Relaxed structures: P4/mmm FePd(001) on Fm-3m Pd(100)

1 cell of FePd(001) on 1 of Pd(100), with [010] along [011]; the film is strained by +2.1% and +2.1% in the plane and −2.3% along its normal. The learned potential PET-MAD placed the film on the substrate, for up to three pairs of terminations. DFT then relaxed up to 6 Å on each side of the interface, with the rest of the substrate held and the rest of the film rigid, and the same atoms of each slab alone.

The interface (4 Fe and 10 Pd atoms), relaxed in r2SCAN+rVV10:
14
Lattice="2.7557 0 0 0 2.7557 0 0 0 38.4" pbc="T T F"
Pd 1.38 1.379 7.143
Pd 0.001 0 9.063
Pd 1.379 1.379 10.995
Pd 0.004 2.753 12.924
Pd 1.384 1.371 14.87
Pd 0.009 2.746 16.851
Fe 1.389 1.366 18.595
Pd 0.012 2.743 20.404
Fe 1.39 1.365 22.208
Pd 0.013 2.742 24.008
Fe 1.391 1.364 25.826
Pd 0.013 2.742 27.645
Fe 1.391 1.364 29.463
Pd 0.013 2.742 31.282

The strained slab of P4/mmm FePd(001) alone (4 Fe and 4 Pd atoms), relaxed in r2SCAN+rVV10:
8
Lattice="2.7557 0 0 0 2.7557 0 0 0 25.92" pbc="T T F"
Fe 1.392 1.363 6.613
Pd 0.014 2.741 8.403
Fe 1.392 1.363 10.242
Pd 0.014 2.741 12.051
Fe 1.392 1.363 13.869
Pd 0.014 2.741 15.688
Fe 1.392 1.363 17.506
Pd 0.014 2.741 19.324
